Relaxed structures from a DFT study of SiH2(NEt2)2 adsorbed on a free sheet of graphene

They can include metastable forms and reference structures, such as a clean host or a free molecule. Learned potentials proposed many of the starting structures, and made any amorphous part.

A slab (C58H22N2Si), relaxed in r2SCAN+rVV10 with the first atom held:
83
Lattice="12.2736 0 0 -6.1368 10.6293 0 0 0 24" pbc="T T F"
C 0 0 5.001
C 2.455 0 5.015
C 4.91 0 5.017
C 7.365 0 5.01
C 9.819 0.001 4.996
C 0 1.417 4.988
C 2.455 1.417 5.014
C 4.91 1.417 5.023
C 7.365 1.417 5.008
C 9.819 1.417 4.98
C -1.228 2.126 4.972
C 1.228 2.126 4.997
C 3.683 2.126 5.021
C 6.137 2.126 5.018
C 8.592 2.126 4.99
C -1.227 3.543 4.963
C 1.228 3.543 4.99
C 3.683 3.543 5.021
C 6.138 3.543 5.018
C 8.592 3.543 4.987
C -2.454 4.252 4.971
C 0 4.252 4.969
C 2.455 4.252 5.009
C 4.91 4.252 5.024
C 7.365 4.252 5.005
C -2.454 5.668 4.979
C 0 5.669 4.982
C 2.455 5.669 5.012
C 4.91 5.669 5.023
C 7.365 5.669 5.007
C -3.682 6.377 4.995
C -1.227 6.377 4.982
C 1.228 6.378 5.001
C 3.683 6.378 5.021
C 6.138 6.377 5.019
C -3.682 7.794 5.004
C -1.227 7.795 4.991
C 1.228 7.795 5.005
C 3.682 7.795 5.018
C 6.137 7.795 5.018
C -4.909 8.503 5.013
C -2.454 8.503 5.002
C 0 8.503 4.998
C 2.455 8.504 5.013
C 4.91 8.503 5.017
C -4.909 9.921 5.012
C -2.454 9.92 5.015
C 0.001 9.92 5.01
C 2.455 9.921 5.008
C 4.909 9.921 5.004
H -0.139 2.809 7.604
H 10.902 0.948 7.73
H -0.421 4.536 7.702
H 8.873 4.901 7.694
H -2.687 7.076 7.695
H -1.056 8.927 7.747
H -0.201 7.384 7.92
H 9.197 1.336 7.974
C -0.316 3.631 8.31
C -0.911 8.063 8.4
C 10.119 1.046 8.484
H 1.801 3.936 8.622
C -2.243 7.366 8.651
H 9.969 0.061 8.934
N -1.568 3.417 9.026
Si 9.503 4.639 9.02
H -2.942 8.083 9.106
C 0.896 3.796 9.219
H -0.461 8.426 9.326
C 10.488 2.076 9.548
N -2.127 6.163 9.463
H 1.048 2.92 9.852
H 0.771 4.666 9.866
H 8.478 4.111 9.967
H -0.889 1.742 10.084
H 9.687 2.127 10.29
H -0.538 6.7 10.742
C -1.571 6.331 10.801
H -1.504 5.338 11.257
H -2.401 8.275 11.322
C -2.387 7.252 11.701
H -3.419 6.903 11.772
H -1.96 7.278 12.705

A slab (C58H22N2Si), relaxed in r2SCAN+rVV10 with the first atom held:
83
Lattice="12.2736 0 0 -6.1368 10.6293 0 0 0 24" pbc="T T F"
C 0 0 5.001
C 2.455 0 5
C 4.909 0 5.009
C 7.364 0 5.016
C 9.819 0 5.01
C 0 1.417 4.999
C 2.455 1.417 5.013
C 4.909 1.417 5.017
C 7.364 1.417 5.006
C 9.819 1.417 4.994
C -1.227 2.126 4.987
C 1.227 2.126 5.007
C 3.682 2.126 5.02
C 6.137 2.126 5.012
C 8.591 2.126 4.987
C -1.228 3.543 4.974
C 1.227 3.543 5.009
C 3.682 3.543 5.025
C 6.137 3.543 5.007
C 8.592 3.543 4.968
C -2.455 4.251 4.961
C 0 4.251 4.991
C 2.454 4.252 5.022
C 4.91 4.252 5.02
C 7.365 4.252 4.985
C -2.455 5.669 4.968
C 0 5.669 4.997
C 2.455 5.669 5.024
C 4.91 5.669 5.017
C 7.364 5.669 4.984
C -3.682 6.378 4.971
C -1.228 6.378 4.984
C 1.227 6.377 5.016
C 3.682 6.378 5.024
C 6.137 6.378 4.999
C -3.682 7.795 4.972
C -1.228 7.795 4.991
C 1.227 7.795 5.02
C 3.682 7.795 5.022
C 6.137 7.795 4.995
C -4.91 8.503 4.981
C -2.455 8.504 4.98
C 0 8.503 5.011
C 2.455 8.503 5.024
C 4.91 8.503 5.011
C -4.909 9.92 4.993
C -2.455 9.921 4.995
C 0 9.921 5.014
C 2.455 9.921 5.018
C 4.91 9.921 5.009
H 8.826 4.795 7.548
H -2.714 7.414 7.509
H -0.889 4.558 7.639
H 9.223 3.094 7.75
H 7.435 8.297 7.721
H -1.28 9.431 7.812
H 11.062 2.056 8.005
H 0.471 2.565 8.12
H 6.92 6.652 8.106
H 6.856 3.474 8.222
C 8.94 3.996 8.302
H -1.297 7.081 8.479
C -2.251 7.622 8.483
C 7.019 7.664 8.508
H -2.882 9.706 8.493
C -0.512 2.658 8.59
C -1.97 9.115 8.599
C -0.931 4.122 8.652
H 6.021 8.044 8.739
C 7.6 3.751 8.973
N -2.257 4.328 9.233
H -0.2 4.67 9.253
H 7.23 4.641 9.487
H -0.46 2.235 9.594
N -3.065 7.081 9.566
H -1.523 9.35 9.566
H 7.673 2.947 9.708
C -4.377 7.678 9.757
H -4.282 8.714 10.11
Si -2.513 5.644 10.327
H 7.4 7.129 10.56
H -1.176 5.835 10.948
H 8.735 5.33 11.35

A slab (C58H22N2Si), relaxed in r2SCAN+rVV10 with the first atom held:
83
Lattice="12.2736 0 0 -6.1368 10.6293 0 0 0 24" pbc="T T F"
C 0 0 5.001
C 2.455 0 4.987
C 4.909 0 4.989
C 7.364 0 5.014
C 9.819 0 5.024
C 0 1.417 5.011
C 2.455 1.417 4.992
C 4.909 1.417 4.985
C 7.364 1.417 5.006
C 9.819 1.417 5.023
C -1.227 2.126 5.023
C 1.228 2.126 5.01
C 3.682 2.126 4.99
C 6.137 2.126 4.992
C 8.591 2.126 5.016
C -1.227 3.543 5.029
C 1.228 3.543 5.027
C 3.682 3.542 5.005
C 6.137 3.543 4.989
C 8.591 3.543 5.01
C -2.455 4.252 5.022
C 0 4.252 5.035
C 2.455 4.251 5.025
C 4.91 4.251 4.999
C 7.364 4.252 4.993
C -2.455 5.669 5.018
C 0 5.669 5.039
C 2.455 5.669 5.035
C 4.91 5.669 5.01
C 7.364 5.669 4.995
C -3.682 6.378 5.004
C -1.227 6.378 5.029
C 1.227 6.377 5.041
C 3.682 6.377 5.027
C 6.137 6.377 5.004
C -3.682 7.795 5.003
C -1.227 7.795 5.019
C 1.227 7.795 5.036
C 3.682 7.795 5.031
C 6.137 7.795 5.009
C -4.909 8.503 5.002
C -2.455 8.503 5.005
C 0 8.503 5.021
C 2.455 8.503 5.035
C 4.909 8.503 5.019
C -4.909 9.921 4.995
C -2.455 9.92 4.989
C 0 9.92 5.006
C 2.455 9.921 5.028
C 4.91 9.921 5.016
H 5.993 0.761 7.514
H 6.151 4.906 7.526
H 3.733 0.282 7.587
H 3.975 5.125 7.785
H 8.469 5.753 7.809
H 7.232 3.598 7.935
H 0.888 9.162 7.924
H 3.501 1.994 7.95
C 3.389 0.983 8.35
C 6.771 4.508 8.337
C 6.351 0.493 8.519
H 2.326 0.791 8.516
H -0.783 9.183 8.478
H 7.383 0.853 8.581
C 7.866 5.51 8.688
C 0.209 9.605 8.656
C 3.666 5.006 8.826
H 3.168 4.038 8.92
H 2.935 5.788 9.048
H 7.442 6.441 9.07
N 5.583 1.184 9.547
N 5.928 4.151 9.472
H 8.524 5.099 9.456
C 4.174 0.82 9.646
H 0.532 9.306 9.655
C 4.861 5.092 9.774
H 5.262 6.113 9.759
H -2.058 10.413 9.996
H 7.629 2.434 10.337
Si 6.16 2.64 10.255
H 3.726 1.442 10.426
H 4.524 4.912 10.799
H 5.47 2.781 11.561

The free adsorbate (C8H22N2Si), relaxed in r2SCAN+rVV10:
33
C8H22N2Si
Si -1.245 -0.235 -0.452
H -1.737 0.064 -1.826
H -2.355 -0.76 0.395
C 2.356 -0.988 -0.245
C 1.169 -1.347 -1.132
N -0.082 -1.489 -0.397
C -0.294 -2.773 0.253
C -0.78 -3.869 -0.691
H 2.189 -0.022 0.233
H 2.503 -1.733 0.539
H 3.276 -0.931 -0.83
H 1.042 -0.567 -1.891
H 1.381 -2.272 -1.684
H 0.637 -3.091 0.739
H -1.026 -2.639 1.054
H -0.084 -4.021 -1.517
H -1.75 -3.602 -1.113
H -0.884 -4.82 -0.163
C 0.646 3.162 -0.932
C -0.705 2.507 -0.668
N -0.612 1.265 0.084
C -0.117 1.366 1.451
C -1.037 2.136 2.392
H 1.313 2.469 -1.449
H 1.134 3.477 -0.009
H 0.52 4.05 -1.555
H -1.363 3.226 -0.159
H -1.187 2.279 -1.621
H 0.019 0.347 1.828
H 0.882 1.819 1.462
H -1.138 3.18 2.091
H -2.033 1.69 2.405
H -0.639 2.125 3.408
